Relaxed surfaces of LiTeAsO6 (P321)

Miller indices refer to the conventional cell with roughly a = 8.3 Å, c = 4.5 Å. A slab's termination, or an adsorbate's site, needn't be the most stable one. Unless it was free, the lattice is the bulk crystal's, which may come from another functional.

A (10-10) slab (6 As, 6 Li, 36 O and 6 Te atoms), relaxed in r2SCAN+rVV10:
54
Lattice="4.5346 0 0 0 8.3392 0 0 0 28.185" pbc="T T F"
O 1.558 7.332 6.865
O 1.73 4.106 7.052
O 1.177 1.485 7.448
Li 0.786 5.713 7.475
As 2.006 0.003 8.07
Te 2.181 2.894 8.288
O 3.26 1.303 8.631
O 3.216 7.041 8.848
O 3.595 4.085 8.924
O 1.155 8.147 9.621
O 1.1 5.423 9.68
O 1.078 2.809 9.834
Li 4.517 1.105 10.533
As 0.005 4.167 10.471
Te 2.29 6.753 10.463
O 3.485 2.851 11.212
O 3.511 5.454 11.224
O 3.322 8.136 11.379
O 1.04 4.192 11.986
O 1.284 1.322 12.133
O 1.308 6.991 12.106
Te 2.262 2.875 12.713
As 2.343 8.332 12.891
Li 0.009 5.693 13.133
O 3.319 1.415 13.462
O 3.241 4.161 13.756
O 3.328 7.133 13.829
O 1.207 2.964 14.356
O 1.293 8.33 14.429
O 1.216 5.584 14.723
Li 4.525 1.523 15.052
As 2.192 4.163 15.294
Te 2.273 7.045 15.472
O 3.226 2.821 16.079
O 3.251 5.492 16.052
O 3.495 0.022 16.199
O 1.213 3.966 16.806
O 1.024 1.285 16.961
O 1.05 7.021 16.973
Te 2.245 2.584 17.722
Li 0.017 5.275 17.652
As 4.53 8.337 17.714
O 3.457 6.979 18.351
O 3.435 1.253 18.505
O 3.379 3.978 18.564
O 1.319 2.871 19.337
O 0.94 8.254 19.261
O 1.274 5.473 19.554
Te 2.353 7.063 19.897
As 2.528 4.173 20.115
Li 3.748 1.543 20.71
O 3.357 5.654 20.737
O 2.805 8.276 21.133
O 2.977 3.162 21.32

A (10-10) slab (9 As, 9 Li, 54 O and 9 Te atoms), relaxed in r2SCAN+rVV10 with the first 35 atoms held:
81
Lattice="4.5346 0 0 0 8.3392 0 0 0 35.4069" pbc="T T F"
Li 0 5.703 13.137
O 3.326 1.419 13.457
O 3.239 4.172 13.758
O 3.326 7.137 13.833
O 1.295 0.002 14.427
O 1.209 2.968 14.352
O 1.209 5.588 14.727
Li 0 1.533 15.048
As 2.188 4.17 15.296
Te 2.267 7.051 15.472
O 3.239 2.836 16.064
O 3.239 5.501 16.067
O 3.491 0.022 16.202
O 1.209 3.953 16.809
O 1.044 1.29 16.934
O 1.044 7.028 16.971
As 0 0 17.703
Te 2.267 2.577 17.703
Li 0 5.273 17.703
O 3.491 7.028 18.435
O 3.491 1.29 18.473
O 3.326 3.953 18.598
O 1.044 0.022 19.205
O 1.295 2.836 19.343
O 1.295 5.501 19.34
Te 2.267 7.051 19.935
As 2.347 4.17 20.111
Li 0 1.533 20.359
O 3.326 5.588 20.679
O 3.239 0.002 20.979
O 3.326 2.968 21.055
O 1.295 4.172 21.649
O 1.209 7.137 21.574
O 1.209 1.419 21.949
Li 0 5.703 22.27
O 1.559 7.335 6.866
O 1.733 4.11 7.052
O 1.179 1.489 7.449
Li 0.789 5.715 7.475
As 2.008 0.007 8.07
Te 2.185 2.897 8.288
O 3.263 1.307 8.631
O 3.218 7.045 8.847
O 3.598 4.089 8.923
O 1.158 8.152 9.623
O 1.103 5.427 9.679
O 1.081 2.814 9.833
Li 4.52 1.11 10.533
As 0.008 4.172 10.471
Te 2.292 6.757 10.463
O 3.489 2.857 11.211
O 3.514 5.459 11.224
O 3.325 8.139 11.379
O 1.043 4.197 11.985
O 1.288 1.329 12.131
O 1.311 6.996 12.107
Te 2.267 2.882 12.713
As 2.345 0 12.889
As 2.19 0 22.518
Te 2.268 2.882 22.694
O 3.246 1.329 23.276
O 3.224 6.996 23.3
O 3.491 4.197 23.422
O 1.21 8.139 24.028
O 1.046 2.857 24.196
O 1.021 5.459 24.183
Li 0.015 1.11 24.873
As 4.526 4.172 24.936
Te 2.242 6.757 24.944
O 3.454 2.814 25.574
O 3.432 5.427 25.727
O 3.377 8.152 25.784
O 0.937 4.089 26.483
O 1.316 7.045 26.559
O 1.271 1.307 26.776
Te 2.35 2.897 27.119
As 2.527 0.007 27.337
Li 3.746 5.715 27.932
O 3.355 1.489 27.958
O 2.801 4.11 28.355
O 2.976 7.335 28.541
